Relaxed surfaces of CuAlTe2 (I-42d)

Miller indices refer to the conventional cell with roughly a = 6.0 Å, c = 12.0 Å. A slab's termination, or an adsorbate's site, needn't be the most stable one. Unless it was free, the lattice is the bulk crystal's, which may come from another functional.

A (110) slab with H added as an adsorbate (Al4Cu4HTe8, net moment 0.7 μB), relaxed in RPBE with the first 8 atoms held:
17
Lattice="7.5098 0 0 -2.4485 7.0995 0 0 0 20.8532" pbc="T T F"
Te 3.616 2.88 5.701
Te -1.266 6.322 5.839
Cu 5.84 3.819 6.499
Al 3.377 0.506 6.585
Al 0 0 8.087
Te 0.036 2.684 8.06
Cu 2.531 3.55 8.087
Te 2.536 6.19 8.114
Te 3.745 2.67 10.223
Al -1.203 3.494 10.332
Te -1.17 6.242 10.284
Cu 1.382 7.098 10.34
Cu 7.168 0.306 11.927
Al 2.547 3.584 12.487
Te 2.523 6.244 12.474
Te -0.057 2.783 12.596
H 3.256 2.933 13.756
